Relaxed surfaces of ScHf4N5 (I4/m)

Miller indices refer to the conventional cell with roughly a = 7.1 Å, c = 4.5 Å. A slab's termination, or an adsorbate's site, needn't be the most stable one. Unless it was free, the lattice is the bulk crystal's, which may come from another functional.

A (001) slab with NH added as an adsorbate (1 H, 16 Hf, 21 N and 4 Sc atoms), relaxed in r2SCAN with the first 20 atoms held:
42
Lattice="7.1387 0 0 0 7.1387 0 0 0 21.7788" pbc="T T F"
N 4.972 0.716 6.231
N 0.716 2.166 6.231
N 3.569 3.569 6.186
N 6.422 4.972 6.231
N 2.166 6.422 6.231
Sc 0 0 6.314
Hf 2.839 1.429 6.364
Hf 5.709 2.839 6.364
Hf 1.429 4.3 6.364
Hf 4.3 5.709 6.364
N 0 0 8.434
N 2.861 1.43 8.419
N 5.708 2.861 8.419
N 1.43 4.277 8.419
N 4.277 5.708 8.419
Hf 5.014 0.717 8.588
Hf 0.717 2.125 8.588
Sc 3.569 3.569 8.566
Hf 6.422 5.014 8.588
Hf 2.125 6.422 8.588
Sc 0.019 0.041 10.741
Hf 2.814 1.462 10.718
Hf 5.738 2.835 10.714
Hf 1.429 4.263 10.718
Hf 4.286 5.693 10.702
N 0.716 2.156 10.844
N 5 0.709 10.874
N 3.567 3.572 10.856
N 6.426 4.999 10.871
N 2.144 6.435 10.876
Hf 5.011 0.737 12.937
Hf 6.419 4.99 12.938
Hf 2.135 6.424 12.94
N 2.894 1.396 12.978
N 5.701 2.857 12.982
Sc 3.563 3.564 13.002
N 1.409 4.333 12.972
N 4.286 5.735 13.029
N 7.133 7.095 13.036
Hf 0.737 2.15 13.446
N 0.777 2.196 15.297
H 0.804 2.222 16.306

A (001) slab with NH added as an adsorbate (1 H, 16 Hf, 21 N and 4 Sc atoms), relaxed in r2SCAN with the first 20 atoms held:
42
Lattice="7.1387 0 0 0 7.1387 0 0 0 21.7788" pbc="T T F"
N 4.972 0.716 6.231
N 0.716 2.166 6.231
N 3.569 3.569 6.186
N 6.422 4.972 6.231
N 2.166 6.422 6.231
Sc 0 0 6.314
Hf 2.839 1.429 6.364
Hf 5.709 2.839 6.364
Hf 1.429 4.3 6.364
Hf 4.3 5.709 6.364
N 0 0 8.434
N 2.861 1.43 8.419
N 5.708 2.861 8.419
N 1.43 4.277 8.419
N 4.277 5.708 8.419
Hf 5.014 0.717 8.588
Hf 0.717 2.125 8.588
Sc 3.569 3.569 8.566
Hf 6.422 5.014 8.588
Hf 2.125 6.422 8.588
Hf 2.846 1.409 10.702
Hf 5.675 2.814 10.703
Hf 1.467 4.328 10.705
Hf 4.29 5.732 10.716
Sc -0.001 0.002 10.75
N 3.57 3.57 10.819
N 4.993 0.713 10.915
N 0.696 2.154 10.869
N 6.444 4.988 10.866
N 2.145 6.425 10.918
N 2.795 1.504 12.841
Hf 0.712 2.139 12.928
Hf 6.431 4.997 12.924
N 4.358 5.605 12.867
Sc 3.571 3.564 12.952
N 7.132 0.003 13.137
N 5.724 2.842 13.053
N 1.426 4.297 13.061
Hf 4.893 0.689 13.208
Hf 2.238 6.472 13.211
N 3.542 0.058 14.759
H 3.92 6.456 15.36

A (310) slab (16 Hf, 20 N and 4 Sc atoms), relaxed in r2SCAN:
40
Lattice="4.5192 0 0 2.2596 11.2872 0 0 0 21.8124" pbc="T T F"
N 2.26 0.017 7.497
N 4.519 2.251 7.477
N 2.26 4.523 7.47
N 4.519 6.753 7.482
N 2.26 9.036 7.523
Hf 2.26 2.27 7.632
Hf 4.519 4.514 7.639
Hf 2.26 6.775 7.623
Sc 4.519 9.028 7.575
Hf 2.26 11.275 7.616
N 2.26 2.259 9.677
N 4.519 4.526 9.688
N 2.26 6.766 9.68
N 4.519 9.029 9.686
N 2.26 11.285 9.679
Hf 4.519 6.796 9.831
Hf 2.26 9.03 9.845
Hf 4.519 11.265 9.849
Hf 4.519 2.26 9.866
Sc 2.26 4.516 9.857
Hf 2.26 2.255 11.947
Sc 0 -0.001 11.956
Hf 4.519 4.537 11.963
Hf 2.26 6.772 11.967
Hf 4.519 9.006 11.981
N 4.519 2.256 12.135
N 2.26 4.517 12.134
N 4.519 6.773 12.126
N 2.26 9.036 12.132
N 4.519 11.276 12.125
Hf 2.26 0.001 14.174
Hf 4.519 2.244 14.18
Hf 2.26 4.527 14.196
Sc 4.519 6.774 14.237
Hf 2.26 9.027 14.189
N 2.26 2.264 14.335
N 4.519 4.498 14.316
N 2.26 6.766 14.289
N 4.519 9.049 14.33
N 2.26 11.279 14.342

A (310) slab with NH added as an adsorbate (1 H, 32 Hf, 41 N and 8 Sc atoms), relaxed in r2SCAN with the first 40 atoms held:
82
Lattice="9.0384 0 0 2.2596 11.2872 0 0 0 21.8124" pbc="T T F"
N 2.26 0.017 6.247
N 6.779 0.017 6.247
N 4.519 2.251 6.227
N 9.038 2.251 6.227
N 2.26 4.523 6.22
N 6.779 4.523 6.22
N 4.519 6.753 6.232
N 9.038 6.753 6.232
N 2.26 9.036 6.273
Sc 4.519 9.028 6.325
N 6.779 9.036 6.273
Sc 9.038 9.028 6.325
Hf 2.26 2.27 6.382
Hf 6.779 2.27 6.382
Hf 4.519 4.514 6.389
Hf 9.038 4.514 6.389
Hf 2.26 6.775 6.373
Hf 6.779 6.775 6.373
Hf 2.26 11.275 6.366
Hf 6.779 11.275 6.366
N 2.26 2.259 8.427
N 6.779 2.259 8.427
N 4.519 4.526 8.438
N 9.038 4.526 8.438
N 2.26 6.766 8.43
N 6.779 6.766 8.43
N 4.519 9.029 8.436
N 9.038 9.029 8.436
N 2.26 11.285 8.429
N 6.779 11.285 8.429
Hf 4.519 2.26 8.616
Hf 9.038 2.26 8.616
Sc 2.26 4.516 8.607
Sc 6.779 4.516 8.607
Hf 4.519 6.796 8.581
Hf 9.038 6.796 8.581
Hf 2.26 9.03 8.595
Hf 6.779 9.03 8.595
Hf 4.519 11.265 8.599
Hf 9.038 11.265 8.599
Sc 0.005 0.003 10.705
Sc 4.514 0.003 10.707
Hf 2.26 2.3 10.712
Hf 6.779 2.261 10.699
Hf 4.468 4.535 10.733
Hf 9.089 4.539 10.732
Hf 6.78 6.766 10.719
Hf 4.514 9 10.728
Hf 9.044 9.002 10.73
Hf 2.26 6.729 10.753
N 4.518 2.258 10.891
N 9.04 2.26 10.891
N 2.26 4.514 10.862
N 6.779 4.516 10.878
N 4.52 6.77 10.881
N 9.039 6.772 10.881
N 2.261 9.029 10.881
N 6.778 9.032 10.88
N 4.519 11.281 10.877
N 9.04 11.279 10.872
Hf 6.779 0.001 12.921
Hf 4.511 2.253 12.941
Hf 9.047 2.254 12.941
Hf 6.78 4.529 12.943
Hf 2.26 9.021 12.938
Hf 6.779 9.025 12.935
Hf 4.519 11.285 12.923
N 2.261 2.236 13.016
N 4.555 4.489 12.998
N 9.005 4.492 12.998
N 2.259 6.816 12.982
Sc 4.511 6.772 13.009
N 6.779 6.759 13.032
Sc 9.047 6.772 13.009
N 0.003 0.004 13.081
N 6.78 2.271 13.07
N 4.518 9.041 13.071
N 9.039 9.05 13.072
N 6.776 11.281 13.08
Hf 2.26 4.537 13.46
N 2.261 4.567 15.317
H 2.265 4.597 16.326

A (310) slab with NH added as an adsorbate (1 H, 32 Hf, 41 N and 8 Sc atoms), relaxed in r2SCAN with the first 40 atoms held:
82
Lattice="9.0384 0 0 2.2596 11.2872 0 0 0 21.8124" pbc="T T F"
N 2.26 0.017 6.247
N 6.779 0.017 6.247
N 4.519 2.251 6.227
N 9.038 2.251 6.227
N 2.26 4.523 6.22
N 6.779 4.523 6.22
N 4.519 6.753 6.232
N 9.038 6.753 6.232
N 2.26 9.036 6.273
Sc 4.519 9.028 6.325
N 6.779 9.036 6.273
Sc 9.038 9.028 6.325
Hf 2.26 2.27 6.382
Hf 6.779 2.27 6.382
Hf 4.519 4.514 6.389
Hf 9.038 4.514 6.389
Hf 2.26 6.775 6.373
Hf 6.779 6.775 6.373
Hf 2.26 11.275 6.366
Hf 6.779 11.275 6.366
N 2.26 2.259 8.427
N 6.779 2.259 8.427
N 4.519 4.526 8.438
N 9.038 4.526 8.438
N 2.26 6.766 8.43
N 6.779 6.766 8.43
N 4.519 9.029 8.436
N 9.038 9.029 8.436
N 2.26 11.285 8.429
N 6.779 11.285 8.429
Hf 4.519 2.26 8.616
Hf 9.038 2.26 8.616
Sc 2.26 4.516 8.607
Sc 6.779 4.516 8.607
Hf 4.519 6.796 8.581
Hf 9.038 6.796 8.581
Hf 2.26 9.03 8.595
Hf 6.779 9.03 8.595
Hf 4.519 11.265 8.599
Hf 9.038 11.265 8.599
Sc 0.011 0 10.701
Sc 4.532 0.04 10.725
Hf 2.308 2.262 10.712
Hf 6.76 2.272 10.713
Hf 4.539 4.522 10.72
Hf 8.988 4.525 10.721
Hf 6.765 6.737 10.738
Hf 2.25 6.772 10.71
Hf 4.528 9.02 10.73
Hf 9.029 8.998 10.728
N 2.279 0.002 10.888
N 4.529 2.267 10.944
N 9.06 2.252 10.872
N 2.237 4.521 10.869
N 6.766 4.507 10.938
N 4.506 6.786 10.862
N 9.023 6.761 10.882
N 2.259 9.033 10.877
N 6.779 9.032 10.887
N 9.049 11.267 10.867
Hf 2.288 0.007 12.941
N 6.89 2.159 12.886
Hf 9.055 2.234 12.916
Hf 2.252 4.545 12.934
N 4.415 4.589 12.86
Hf 2.261 9.024 12.932
Hf 6.778 9.022 12.943
Hf 9.055 11.27 12.914
N 2.236 6.768 13.03
Sc 4.498 6.79 12.977
Sc 9.012 6.763 12.998
N 4.55 0.014 13.123
N 2.292 2.287 13.087
N 9.002 4.469 13.081
N 6.752 6.758 13.058
N 9.035 9.029 13.069
N 4.524 9.063 13.073
N 2.283 11.277 13.086
Hf 4.591 2.337 13.212
Hf 6.685 4.47 13.215
N 5.611 3.436 14.763
H 6.22 2.845 15.341

A (310) slab (32 Hf, 40 N and 8 Sc atoms), relaxed in r2SCAN with the first 40 atoms held:
80
Lattice="9.0384 0 0 2.2596 11.2872 0 0 0 21.8124" pbc="T T F"
N 2.26 0.017 6.247
N 6.779 0.017 6.247
N 4.519 2.251 6.227
N 9.038 2.251 6.227
N 2.26 4.523 6.22
N 6.779 4.523 6.22
N 4.519 6.753 6.232
N 9.038 6.753 6.232
N 2.26 9.036 6.273
Sc 4.519 9.028 6.325
N 6.779 9.036 6.273
Sc 9.038 9.028 6.325
Hf 2.26 2.27 6.382
Hf 6.779 2.27 6.382
Hf 4.519 4.514 6.389
Hf 9.038 4.514 6.389
Hf 2.26 6.775 6.373
Hf 6.779 6.775 6.373
Hf 2.26 11.275 6.366
Hf 6.779 11.275 6.366
N 2.26 2.259 8.427
N 6.779 2.259 8.427
N 4.519 4.526 8.438
N 9.038 4.526 8.438
N 2.26 6.766 8.43
N 6.779 6.766 8.43
N 4.519 9.029 8.436
N 9.038 9.029 8.436
N 2.26 11.285 8.429
N 6.779 11.285 8.429
Hf 4.519 2.26 8.616
Hf 9.038 2.26 8.616
Sc 2.26 4.516 8.607
Sc 6.779 4.516 8.607
Hf 4.519 6.796 8.581
Hf 9.038 6.796 8.581
Hf 2.26 9.03 8.595
Hf 6.779 9.03 8.595
Hf 4.519 11.265 8.599
Hf 9.038 11.265 8.599
Hf 2.259 2.255 10.696
Hf 6.778 2.254 10.696
Hf 4.519 4.541 10.71
Hf 9.038 4.541 10.71
Hf 2.261 6.772 10.712
Hf 6.78 6.772 10.712
Hf 4.519 9.008 10.728
Hf 9.039 9.008 10.728
Sc 2.259 11.282 10.702
Sc 6.778 11.282 10.702
N 4.519 2.256 10.872
N 9.038 2.256 10.872
N 2.259 4.515 10.87
N 6.779 4.515 10.869
N 4.52 6.776 10.868
N 9.039 6.776 10.867
N 2.26 9.035 10.873
N 6.779 9.035 10.873
N 4.519 11.275 10.864
N 9.038 11.275 10.864
Hf 4.519 2.244 12.921
Hf 9.038 2.244 12.921
Hf 2.26 4.53 12.937
Hf 6.779 4.53 12.937
Hf 2.259 9.026 12.932
Hf 6.779 9.026 12.932
Hf 4.519 11.285 12.917
Hf 9.038 11.285 12.917
N 2.259 6.765 13.035
Sc 4.519 6.776 12.981
N 6.779 6.765 13.036
Sc 9.038 6.776 12.981
N 2.259 2.264 13.077
N 6.779 2.265 13.079
N 4.519 4.497 13.062
N 9.038 4.497 13.062
N 4.519 9.048 13.078
N 9.038 9.048 13.078
N 2.26 11.282 13.088
N 6.778 11.281 13.087
